Relaxed structures from a DFT study of Al(CH3CH(CH2)CH3) adsorbed on Al-terminated RuAl(100)

They can include metastable forms and reference structures, such as a clean host or a free molecule. Learned potentials proposed many of the starting structures, and made any amorphous part.

A slab (Al49C4H9Ru36), relaxed in rev-vdW-DF2 with the first 48 atoms held:
98
Lattice="10.7907 0 0 -4.1503 9.9606 0 0 0 27.5" pbc="T T F"
Al 0 0 6
Al 4.15 0.83 6
Al 8.3 1.66 6
Al 1.66 2.49 6
Al 5.81 3.32 6
Al -0.83 4.15 6
Al 3.32 4.98 6
Al 7.471 5.81 6
Al 0.83 6.64 6
Al 4.98 7.471 6
Al -1.66 8.3 6
Al 2.49 9.131 6
Ru 2.075 0.415 7.496
Ru 6.225 1.245 7.496
Ru -0.415 2.075 7.496
Ru 3.735 2.905 7.496
Ru 7.886 3.735 7.496
Ru 1.245 4.565 7.496
Ru 5.395 5.395 7.496
Ru -1.245 6.225 7.496
Ru 2.905 7.056 7.496
Ru 7.055 7.886 7.496
Ru 0.415 8.716 7.496
Ru 4.565 9.546 7.496
Al 0 0 8.993
Al 4.15 0.83 8.993
Al 8.3 1.66 8.993
Al 1.66 2.49 8.993
Al 5.81 3.32 8.993
Al -0.83 4.15 8.993
Al 3.32 4.98 8.993
Al 7.471 5.81 8.993
Al 0.83 6.64 8.993
Al 4.98 7.471 8.993
Al -1.66 8.3 8.993
Al 2.49 9.131 8.993
Ru 2.075 0.415 10.489
Ru 6.225 1.245 10.489
Ru -0.415 2.075 10.489
Ru 3.735 2.905 10.489
Ru 7.886 3.735 10.489
Ru 1.245 4.565 10.489
Ru 5.395 5.395 10.489
Ru -1.245 6.225 10.489
Ru 2.905 7.056 10.489
Ru 7.055 7.886 10.489
Ru 0.415 8.716 10.489
Ru 4.565 9.546 10.489
Al 0.002 -0.001 11.967
Al 4.151 0.845 11.969
Al 8.296 1.666 11.966
Al 1.661 2.502 11.976
Al 5.809 3.311 11.976
Al -0.817 4.152 11.973
Al 3.324 4.968 11.978
Al 7.468 5.811 11.967
Al 0.827 6.638 11.979
Al 4.979 7.467 11.976
Al -1.664 8.3 11.967
Al 2.491 9.123 11.974
Ru 2.071 0.416 13.521
Ru -0.416 2.075 13.534
Ru 7.894 3.736 13.527
Ru 5.395 5.399 13.519
Ru -1.248 6.229 13.526
Ru 2.904 7.026 13.496
Ru 7.046 7.885 13.54
Ru 0.424 8.722 13.497
Ru 4.558 9.544 13.499
Ru 6.232 1.22 13.555
Ru 3.736 2.917 13.562
Ru 1.264 4.592 13.555
Al 4.144 0.82 14.791
Al 8.305 1.653 14.794
Al 1.659 2.494 14.787
Al 5.825 3.318 14.782
Al -0.818 4.162 14.79
Al 7.459 5.811 14.794
Al -1.646 8.307 14.783
Al 6.628 9.955 14.789
Al 3.354 4.981 14.914
Al 0.786 6.681 14.895
Al 4.95 7.485 14.852
Al 2.501 9.094 14.872
Al 2.768 7.009 16.617
H 4.185 4.401 16.821
H 1.683 3.797 17.192
C 3.418 5.07 17.284
H 3.619 2.384 17.914
C 2.372 4.179 17.978
H 4.052 5.56 18.053
H 0.98 5.784 18.503
C 3.037 2.969 18.644
C 1.517 4.952 18.984
H 2.289 2.3 19.098
H 3.726 3.296 19.44
H 0.773 4.293 19.456
H 2.149 5.376 19.782

A slab (Al49C4H9Ru36), relaxed in rev-vdW-DF2 with the first 48 atoms held:
98
Lattice="10.7907 0 0 -4.1503 9.9606 0 0 0 27.5" pbc="T T F"
Al 0 0 6
Al 4.15 0.83 6
Al 8.3 1.66 6
Al 1.66 2.49 6
Al 5.81 3.32 6
Al -0.83 4.15 6
Al 3.32 4.98 6
Al 7.471 5.81 6
Al 0.83 6.64 6
Al 4.98 7.471 6
Al -1.66 8.3 6
Al 2.49 9.131 6
Ru 2.075 0.415 7.496
Ru 6.225 1.245 7.496
Ru -0.415 2.075 7.496
Ru 3.735 2.905 7.496
Ru 7.886 3.735 7.496
Ru 1.245 4.565 7.496
Ru 5.395 5.395 7.496
Ru -1.245 6.225 7.496
Ru 2.905 7.056 7.496
Ru 7.055 7.886 7.496
Ru 0.415 8.716 7.496
Ru 4.565 9.546 7.496
Al 0 0 8.993
Al 4.15 0.83 8.993
Al 8.3 1.66 8.993
Al 1.66 2.49 8.993
Al 5.81 3.32 8.993
Al -0.83 4.15 8.993
Al 3.32 4.98 8.993
Al 7.471 5.81 8.993
Al 0.83 6.64 8.993
Al 4.98 7.471 8.993
Al -1.66 8.3 8.993
Al 2.49 9.131 8.993
Ru 2.075 0.415 10.489
Ru 6.225 1.245 10.489
Ru -0.415 2.075 10.489
Ru 3.735 2.905 10.489
Ru 7.886 3.735 10.489
Ru 1.245 4.565 10.489
Ru 5.395 5.395 10.489
Ru -1.245 6.225 10.489
Ru 2.905 7.056 10.489
Ru 7.055 7.886 10.489
Ru 0.415 8.716 10.489
Ru 4.565 9.546 10.489
Al 4.144 0.83 11.976
Al 8.312 1.656 11.965
Al 1.66 2.485 11.973
Al 5.809 3.321 11.965
Al -0.83 4.157 11.971
Al 3.318 4.978 11.966
Al 7.476 5.816 11.973
Al 0.828 6.639 11.977
Al 4.995 7.478 11.97
Al -1.672 8.3 11.977
Al 2.486 9.127 11.974
Al 6.635 9.958 11.981
Ru 2.086 0.407 13.545
Ru 6.231 1.234 13.49
Ru -0.416 2.081 13.536
Ru 3.737 2.901 13.532
Ru 7.886 3.733 13.524
Ru 1.247 4.572 13.532
Ru 5.394 5.391 13.525
Ru -1.235 6.24 13.539
Ru 2.909 7.065 13.498
Ru 0.39 8.711 13.491
Ru 7.068 7.889 13.555
Ru 4.538 9.539 13.564
Al 10.784 0.005 14.786
Al 8.288 1.663 14.794
Al 1.667 2.488 14.794
Al 5.813 3.299 14.781
Al -0.829 4.166 14.795
Al 3.316 4.994 14.786
Al 7.474 5.805 14.786
Al 4.981 7.46 14.794
Al 4.191 0.838 14.868
Al 0.864 6.651 14.874
Al -1.658 8.302 14.904
Al 2.454 9.124 14.885
Al 0.434 8.722 16.613
H -2.372 7.811 16.829
H 1.884 0.433 17.305
C -1.538 8.367 17.329
H 6.562 8.914 17.77
C -2.161 9.579 18.05
H -1.222 7.602 18.068
C -3.56 9.248 18.582
H 3.883 0.423 18.799
H 0.126 0.163 19.062
C 2.888 0.133 19.175
H -3.512 8.437 19.327
H 2.443 1.014 19.663
H -1.119 9.316 19.944

A slab (Al49C4H9Ru36), relaxed in rev-vdW-DF2 with the first 48 atoms held:
98
Lattice="10.7907 0 0 -4.1503 9.9606 0 0 0 27.5" pbc="T T F"
Al 0 0 6
Al 4.15 0.83 6
Al 8.3 1.66 6
Al 1.66 2.49 6
Al 5.81 3.32 6
Al -0.83 4.15 6
Al 3.32 4.98 6
Al 7.471 5.81 6
Al 0.83 6.64 6
Al 4.98 7.471 6
Al -1.66 8.3 6
Al 2.49 9.131 6
Ru 2.075 0.415 7.496
Ru 6.225 1.245 7.496
Ru -0.415 2.075 7.496
Ru 3.735 2.905 7.496
Ru 7.886 3.735 7.496
Ru 1.245 4.565 7.496
Ru 5.395 5.395 7.496
Ru -1.245 6.225 7.496
Ru 2.905 7.056 7.496
Ru 7.055 7.886 7.496
Ru 0.415 8.716 7.496
Ru 4.565 9.546 7.496
Al 0 0 8.993
Al 4.15 0.83 8.993
Al 8.3 1.66 8.993
Al 1.66 2.49 8.993
Al 5.81 3.32 8.993
Al -0.83 4.15 8.993
Al 3.32 4.98 8.993
Al 7.471 5.81 8.993
Al 0.83 6.64 8.993
Al 4.98 7.471 8.993
Al -1.66 8.3 8.993
Al 2.49 9.131 8.993
Ru 2.075 0.415 10.489
Ru 6.225 1.245 10.489
Ru -0.415 2.075 10.489
Ru 3.735 2.905 10.489
Ru 7.886 3.735 10.489
Ru 1.245 4.565 10.489
Ru 5.395 5.395 10.489
Ru -1.245 6.225 10.489
Ru 2.905 7.056 10.489
Ru 7.055 7.886 10.489
Ru 0.415 8.716 10.489
Ru 4.565 9.546 10.489
Al 4.151 0.83 11.967
Al 8.298 1.659 11.979
Al 1.662 2.489 11.966
Al 5.812 3.334 11.971
Al -0.84 4.159 11.968
Al 3.323 4.981 11.97
Al 7.472 5.801 11.98
Al 0.829 6.64 11.968
Al 4.983 7.463 11.967
Al -1.662 8.298 11.97
Al 2.49 9.13 11.971
Al -4.148 9.957 11.975
Ru 2.074 0.414 13.528
Ru 6.236 1.254 13.502
Ru -0.432 2.072 13.489
Ru 3.733 2.903 13.539
Ru 1.244 4.564 13.526
Ru 5.395 5.404 13.545
Ru -1.244 6.226 13.541
Ru 2.904 7.061 13.522
Ru 7.051 7.894 13.534
Ru 0.422 8.719 13.531
Ru 4.57 9.532 13.494
Ru 7.889 3.706 13.576
Al 4.163 0.827 14.786
Al 1.633 2.481 14.779
Al 5.803 3.319 14.8
Al -0.82 4.136 14.795
Al 3.316 4.987 14.793
Al 7.471 5.809 14.793
Al 0.838 6.644 14.796
Al 4.971 7.475 14.817
Al -1.659 8.307 14.793
Al 2.497 9.159 14.828
Al 0.01 0.042 14.871
Al 8.306 1.643 14.951
Al 4.64 9.682 16.634
H 4.702 6.981 17.163
C 4.584 7.934 17.726
H 7.149 6.859 17.835
H -3.471 8.63 17.852
H 3.539 7.896 18.089
C 7.014 7.759 18.458
C 5.563 7.904 18.918
H 9.824 0.092 19.279
H -3.092 7.684 19.317
H 5.317 7.01 19.525
C 5.396 9.13 19.818
H 4.355 9.241 20.158
H 6.041 9.06 20.708

A slab (Al49C4H9Ru36), relaxed in rev-vdW-DF2 with the first 48 atoms held:
98
Lattice="10.7907 0 0 -4.1503 9.9606 0 0 0 27.5" pbc="T T F"
Al 0 0 6
Al 4.15 0.83 6
Al 8.3 1.66 6
Al 1.66 2.49 6
Al 5.81 3.32 6
Al -0.83 4.15 6
Al 3.32 4.98 6
Al 7.471 5.81 6
Al 0.83 6.64 6
Al 4.98 7.471 6
Al -1.66 8.3 6
Al 2.49 9.131 6
Ru 2.075 0.415 7.496
Ru 6.225 1.245 7.496
Ru -0.415 2.075 7.496
Ru 3.735 2.905 7.496
Ru 7.886 3.735 7.496
Ru 1.245 4.565 7.496
Ru 5.395 5.395 7.496
Ru -1.245 6.225 7.496
Ru 2.905 7.056 7.496
Ru 7.055 7.886 7.496
Ru 0.415 8.716 7.496
Ru 4.565 9.546 7.496
Al 0 0 8.993
Al 4.15 0.83 8.993
Al 8.3 1.66 8.993
Al 1.66 2.49 8.993
Al 5.81 3.32 8.993
Al -0.83 4.15 8.993
Al 3.32 4.98 8.993
Al 7.471 5.81 8.993
Al 0.83 6.64 8.993
Al 4.98 7.471 8.993
Al -1.66 8.3 8.993
Al 2.49 9.131 8.993
Ru 2.075 0.415 10.489
Ru 6.225 1.245 10.489
Ru -0.415 2.075 10.489
Ru 3.735 2.905 10.489
Ru 7.886 3.735 10.489
Ru 1.245 4.565 10.489
Ru 5.395 5.395 10.489
Ru -1.245 6.225 10.489
Ru 2.905 7.056 10.489
Ru 7.055 7.886 10.489
Ru 0.415 8.716 10.489
Ru 4.565 9.546 10.489
Al 0.002 0.014 11.969
Al 4.146 0.836 11.966
Al 8.302 1.671 11.975
Al 1.658 2.48 11.976
Al 5.824 3.32 11.972
Al -0.827 4.141 11.978
Al 3.315 4.981 11.965
Al 7.471 5.808 11.981
Al 0.826 6.635 11.973
Al 4.978 7.471 11.966
Al -1.659 8.292 11.976
Al 2.493 9.131 11.966
Ru 6.226 1.244 13.539
Ru 3.741 2.905 13.522
Ru 1.245 4.565 13.522
Ru 5.388 5.397 13.52
Ru -1.248 6.202 13.511
Ru 2.901 7.056 13.538
Ru 7.066 7.89 13.497
Ru 0.41 8.719 13.496
Ru 4.562 9.549 13.521
Ru 2.083 0.389 13.56
Ru -0.413 2.084 13.558
Ru 7.903 3.758 13.552
Al 4.155 0.827 14.795
Al 8.303 1.666 14.789
Al 1.673 2.488 14.785
Al 5.818 3.331 14.784
Al 3.309 4.979 14.792
Al 0.807 6.658 14.815
Al 5 7.478 14.781
Al 2.481 9.125 14.789
Al 6.635 9.946 14.794
Al -0.801 4.153 14.897
Al 7.41 5.84 14.894
Al -1.645 8.268 14.887
Al -1.452 6.187 16.634
H -0.195 3.503 16.848
C -0.521 4.441 17.366
H 7.563 3.778 17.624
H 8.511 2.267 17.677
H 0.449 4.881 17.666
C 8.242 3.176 18.248
C -1.29 3.959 18.62
H -0.041 2.212 18.984
H 7.694 2.851 19.146
H -1.607 4.849 19.197
C -0.376 3.117 19.518
H 0.52 3.682 19.816
H -0.898 2.796 20.433

A slab (Al49C4H9Ru36), relaxed in rev-vdW-DF2 with the first 48 atoms held:
98
Lattice="10.7907 0 0 -4.1503 9.9606 0 0 0 27.5" pbc="T T F"
Al 0 0 6
Al 4.15 0.83 6
Al 8.3 1.66 6
Al 1.66 2.49 6
Al 5.81 3.32 6
Al -0.83 4.15 6
Al 3.32 4.98 6
Al 7.471 5.81 6
Al 0.83 6.64 6
Al 4.98 7.471 6
Al -1.66 8.3 6
Al 2.49 9.131 6
Ru 2.075 0.415 7.496
Ru 6.225 1.245 7.496
Ru -0.415 2.075 7.496
Ru 3.735 2.905 7.496
Ru 7.886 3.735 7.496
Ru 1.245 4.565 7.496
Ru 5.395 5.395 7.496
Ru -1.245 6.225 7.496
Ru 2.905 7.056 7.496
Ru 7.055 7.886 7.496
Ru 0.415 8.716 7.496
Ru 4.565 9.546 7.496
Al 0 0 8.993
Al 4.15 0.83 8.993
Al 8.3 1.66 8.993
Al 1.66 2.49 8.993
Al 5.81 3.32 8.993
Al -0.83 4.15 8.993
Al 3.32 4.98 8.993
Al 7.471 5.81 8.993
Al 0.83 6.64 8.993
Al 4.98 7.471 8.993
Al -1.66 8.3 8.993
Al 2.49 9.131 8.993
Ru 2.075 0.415 10.489
Ru 6.225 1.245 10.489
Ru -0.415 2.075 10.489
Ru 3.735 2.905 10.489
Ru 7.886 3.735 10.489
Ru 1.245 4.565 10.489
Ru 5.395 5.395 10.489
Ru -1.245 6.225 10.489
Ru 2.905 7.056 10.489
Ru 7.055 7.886 10.489
Ru 0.415 8.716 10.489
Ru 4.565 9.546 10.489
Al 4.148 0.827 11.971
Al 8.301 1.66 11.97
Al 1.663 2.486 11.976
Al 5.811 3.32 11.967
Al -0.832 4.149 11.979
Al 3.322 4.979 11.966
Al 7.472 5.824 11.971
Al 0.82 6.649 11.968
Al 4.984 7.47 11.97
Al -1.659 8.292 11.981
Al 2.489 9.131 11.968
Al -4.147 9.954 11.968
Ru 2.068 0.424 13.537
Ru 6.232 1.248 13.53
Ru -0.41 2.061 13.496
Ru 3.734 2.904 13.527
Ru 7.895 3.744 13.502
Ru 1.228 4.562 13.489
Ru 5.393 5.393 13.539
Ru 2.904 7.054 13.524
Ru 7.055 7.895 13.546
Ru 0.416 8.715 13.542
Ru 4.564 9.55 13.521
Ru -1.242 6.196 13.575
Al 10.779 0.004 14.823
Al 4.151 0.837 14.793
Al 8.308 1.687 14.823
Al 5.822 3.317 14.786
Al 3.293 4.972 14.779
Al 7.462 5.811 14.8
Al 0.841 6.625 14.795
Al 4.975 7.477 14.792
Al -1.66 8.298 14.793
Al 2.499 9.134 14.795
Al 1.673 2.533 14.876
Al -0.824 4.129 14.946
Al -0.323 2.2 16.633
H 6.347 9.427 17.097
C 10.372 0.414 17.669
H -2.007 9.295 17.82
H 2.311 1.104 17.889
H 9.317 0.375 18.003
C 1.99 0.218 18.463
C 0.527 0.349 18.887
H 2.651 0.119 19.338
H 0.623 2.486 19.318
H -3.886 9.397 19.459
C 0.334 1.546 19.82
H 10.075 1.644 20.136
H 0.955 1.448 20.724
